Relaxed point defects in BaSeTe (Cc)

Each is one defect in a periodic cell, named by the atoms that it adds and removes. Nearby atoms may have rearranged, and its site needn't be the most stable one. Unless it was free, the lattice is the bulk crystal's, which may come from another functional.

Se in place of one Ba atom (Ba15Se17Te16, charge +3, atomic moments summing to 0.6 μB), relaxed in r2SCAN+rVV10:
48
Lattice="5.6626 0 8.5278 -4.5588 -10.1985 8.4359 4.5588 -10.1985 -8.4359" pbc="T T T"
Se 3.662 -8.973 -6.382
Te 5.32 -10.752 -4.653
Se 3.923 -6.966 -4.274
Se 3.643 -12.477 -3.771
Ba 1.26 -5.839 -2.27
Ba 1.143 -10.84 -2.07
Ba 6.177 -8.211 -2.123
Ba 1.167 -16.012 -2.042
Te 3.757 -14.735 -0.28
Te 3.6 -9.445 -0.193
Te 3.665 -4.583 -0.192
Se 6.433 -10.867 0.026
Se 1.508 -13.422 0.093
Se 1.384 -3.32 0.075
Se 1.332 -8.184 0.22
Se 1.461 -18.395 0.533
Te 8.8 -11.309 0.818
Ba -1.026 -4.554 1.999
Ba 4.198 -17.236 2.132
Ba -0.997 -14.483 2.063
Ba 3.98 -12.173 2.057
Ba 4.008 -7.07 2.224
Te 6.846 -8.526 3.754
Te 1.61 -15.798 3.908
Te 1.394 -10.867 3.944
Te 6.56 -13.496 4.043
Te 1.41 -5.74 4.047
Se 4.565 -9.667 4.292
Se -0.863 -6.978 4.413
Se -0.855 -12.104 4.539
Se 4.304 -14.725 4.646
Se 4.367 -4.483 4.552
Ba 1.593 -8.339 6.35
Ba 1.633 -13.335 6.416
Ba 1.872 -3.173 6.373
Te 4.242 -7.091 8.084
Te 4.09 -11.951 8.252
Te -1.053 -9.617 8.251
Te 4.146 -17.36 8.483
Se 2.1 -5.639 8.653
Se 1.829 -10.74 8.799
Se 2.051 -15.918 8.871
Ba -0.763 -12.189 10.622
Ba 4.454 -9.502 10.667
Te 1.969 -13.304 12.388
Te 1.795 -8.475 12.705
Se -0.528 -9.659 12.903
Ba 2.042 -10.995 14.971

Se in place of one Te atom (Ba16Se17Te15, charge -2), loosely relaxed in r2SCAN+rVV10:
48
Lattice="5.6626 0 8.5278 -4.5588 -10.1985 8.4359 4.5588 -10.1985 -8.4359" pbc="T T T"
Te 5.951 -10.832 -4.498
Se 3.748 -12.182 -3.976
Se 3.703 -7.098 -3.992
Ba 1.235 -15.863 -2.077
Ba 1.217 -5.718 -2.139
Ba 1.412 -10.766 -1.976
Ba 6.182 -8.335 -2.018
Te 3.854 -14.701 -0.158
Te 3.749 -4.521 -0.197
Se 3.926 -9.66 -0.111
Se 6.325 -10.809 0.136
Se 1.213 -8.258 0.143
Se 1.406 -3.224 0.141
Se 1.437 -18.482 0.219
Se 1.325 -13.365 0.188
Ba 3.912 -7.203 2.024
Ba 3.966 -17.238 2.149
Ba -1.105 -14.703 2.054
Ba 3.915 -12.073 2.064
Ba 9.027 -9.636 2.127
Te 1.379 -5.754 3.926
Te 1.382 -15.945 4.03
Te 1.367 -10.815 4.038
Te 6.467 -8.329 4.03
Te 6.452 -13.308 4.059
Se 4.283 -4.566 4.446
Se 4.272 -14.708 4.548
Se -0.843 -12.193 4.495
Se -0.833 -7.072 4.502
Se 4.271 -9.67 4.572
Ba -3.398 -10.856 6.341
Ba 1.767 -13.369 6.413
Ba 1.815 -8.223 6.428
Ba 1.814 -3.182 6.359
Te 4.273 -17.267 8.214
Te -0.832 -9.571 8.216
Te 4.356 -12.123 8.285
Te 4.473 -7.089 8.335
Te 4.312 -1.954 8.294
Se 1.782 -5.704 8.648
Se 2.015 -15.979 8.697
Se 1.955 -10.836 8.666
Ba -0.575 -12.149 10.524
Ba 4.485 -9.614 10.635
Ba 4.437 -4.493 10.582
Te 1.943 -13.399 12.426
Te 1.929 -8.274 12.516
Se -0.307 -9.619 12.967

Se in place of one Te atom (Ba16Se17Te15, charge -4), loosely relaxed in r2SCAN+rVV10:
48
Lattice="5.6626 0 8.5278 -4.5588 -10.1985 8.4359 4.5588 -10.1985 -8.4359" pbc="T T T"
Ba 3.452 -9.636 -6.339
Te 6.067 -10.795 -4.42
Se 3.646 -12.164 -4.056
Se 3.668 -7.07 -4.003
Ba 1.156 -15.823 -2.055
Ba 1.411 -10.743 -2
Ba 6.127 -8.337 -1.976
Te 3.731 -4.522 -0.254
Te 3.854 -14.714 -0.147
Se 3.824 -9.619 -0.1
Se 1.217 -8.233 0.111
Se 1.373 -18.439 0.233
Se 1.237 -13.324 0.222
Se 6.503 -10.874 0.162
Se 1.484 -3.203 0.223
Ba -1.13 -14.687 2.126
Ba 3.964 -12.036 2.084
Ba 3.945 -7.213 2.059
Ba 3.952 -17.25 2.246
Ba -1.122 -4.538 2.165
Te 1.464 -10.724 4.04
Te 6.549 -8.297 4.045
Te 1.556 -5.755 4.011
Te 1.394 -15.903 4.113
Te 6.521 -13.282 4.092
Se -0.974 -12.111 4.398
Se -1.113 -7.037 4.431
Se 4.056 -4.563 4.356
Se 4.212 -14.632 4.479
Se 4.215 -9.603 4.484
Ba -3.411 -10.767 6.35
Ba 1.742 -3.168 6.324
Ba 1.763 -13.265 6.379
Ba 1.762 -8.214 6.432
Ba 6.799 -5.694 6.354
Te 4.212 -17.246 8.272
Te 4.411 -12.137 8.297
Te -0.822 -9.572 8.304
Te 4.431 -7.071 8.328
Te 4.286 -1.985 8.295
Se 1.955 -15.915 8.738
Se 1.861 -10.811 8.657
Se 1.715 -5.674 8.696
Ba -0.496 -12.181 10.608
Ba 4.499 -9.616 10.656
Te 2.085 -13.312 12.55
Te 2.04 -8.21 12.573
Se -0.493 -9.594 12.932

Se in place of one Te atom (Ba16Se17Te15, charge -6), loosely relaxed in r2SCAN+rVV10:
48
Lattice="5.6626 0 8.5278 -4.5588 -10.1985 8.4359 4.5588 -10.1985 -8.4359" pbc="T T T"
Te 6.035 -10.764 -4.404
Se 3.616 -12.143 -4.022
Se 3.602 -7.055 -4.014
Ba 1.194 -15.852 -2.066
Ba 1.194 -5.672 -2.068
Ba 1.346 -10.754 -1.969
Ba 6.175 -8.271 -1.937
Te 3.829 -14.706 -0.135
Se 3.803 -9.593 -0.086
Te 3.778 -4.508 -0.131
Se 1.27 -18.448 0.13
Se 1.344 -8.285 0.149
Se 1.327 -13.366 0.16
Se 6.365 -10.806 0.162
Se 1.272 -3.165 0.151
Ba -1.123 -14.722 2.081
Ba 3.966 -12.068 2.072
Ba -1.126 -9.625 2.109
Ba 3.953 -7.176 2.076
Ba 3.981 -17.265 2.153
Ba 9.07 -9.601 2.176
Te 1.496 -5.71 4.016
Te 1.469 -15.901 4.066
Te 6.562 -13.274 4.086
Te 1.467 -10.781 4.061
Te 6.566 -8.262 4.109
Se 4.158 -14.657 4.439
Se -0.966 -12.159 4.428
Se -0.983 -7.04 4.421
Se 4.141 -4.522 4.438
Se 4.151 -9.611 4.482
Ba 1.753 -13.334 6.43
Ba -3.378 -10.788 6.394
Ba 1.77 -8.218 6.442
Ba 1.757 -3.148 6.398
Te 4.331 -17.256 8.3
Te 4.371 -12.14 8.321
Te -0.765 -9.597 8.286
Te 4.291 -1.934 8.344
Te 4.419 -7.083 8.354
Se 1.802 -15.917 8.636
Se 1.868 -10.822 8.625
Se 1.862 -5.721 8.632
Ba -0.576 -12.16 10.577
Ba 4.516 -4.515 10.622
Te 2.036 -13.338 12.515
Te 2.027 -8.239 12.539
Se -0.434 -9.585 12.926

Se in place of one Te atom (Ba16Se17Te15, charge -5, atomic moments summing to 0.6 μB), loosely relaxed in r2SCAN+rVV10:
48
Lattice="5.6626 0 8.5278 -4.5588 -10.1985 8.4359 4.5588 -10.1985 -8.4359" pbc="T T T"
Ba 3.434 -9.623 -6.337
Te 6.039 -10.799 -4.389
Se 3.642 -12.173 -4.033
Se 3.69 -7.045 -3.998
Ba 1.172 -5.672 -2.112
Ba 1.184 -15.838 -2.048
Ba 1.381 -10.749 -2.001
Ba 6.183 -8.295 -1.958
Te 3.756 -4.496 -0.177
Te 3.835 -14.715 -0.11
Se 3.826 -9.607 -0.117
Se 1.289 -8.263 0.122
Se 1.319 -18.454 0.189
Se 1.289 -13.336 0.182
Se 6.419 -10.83 0.169
Se 1.362 -3.178 0.189
Ba 3.961 -7.191 2.04
Ba 3.943 -12.033 2.071
Ba -1.123 -9.624 2.125
Ba -1.136 -4.527 2.136
Ba 3.975 -17.275 2.202
Te 1.559 -5.736 4.005
Te 1.401 -15.892 4.053
Te 6.499 -13.292 4.081
Te 1.473 -10.747 4.068
Te 6.553 -8.26 4.066
Se -1.002 -12.138 4.391
Se -1.109 -7.038 4.416
Se 4.035 -4.56 4.391
Se 4.222 -14.657 4.483
Se 4.217 -9.583 4.463
Ba 1.744 -13.301 6.401
Ba -3.415 -10.779 6.378
Ba 1.782 -8.211 6.44
Ba 1.735 -3.17 6.383
Te 4.306 -17.263 8.303
Te 4.38 -12.121 8.287
Te -0.777 -9.603 8.286
Te 4.279 -1.958 8.333
Te 4.433 -7.078 8.351
Se 1.881 -15.921 8.65
Se 1.859 -10.814 8.653
Se 1.805 -5.703 8.681
Ba 4.511 -14.691 10.599
Ba -0.538 -12.176 10.615
Te 2.084 -13.324 12.535
Te 2.053 -8.227 12.564
Se -0.49 -9.592 12.926
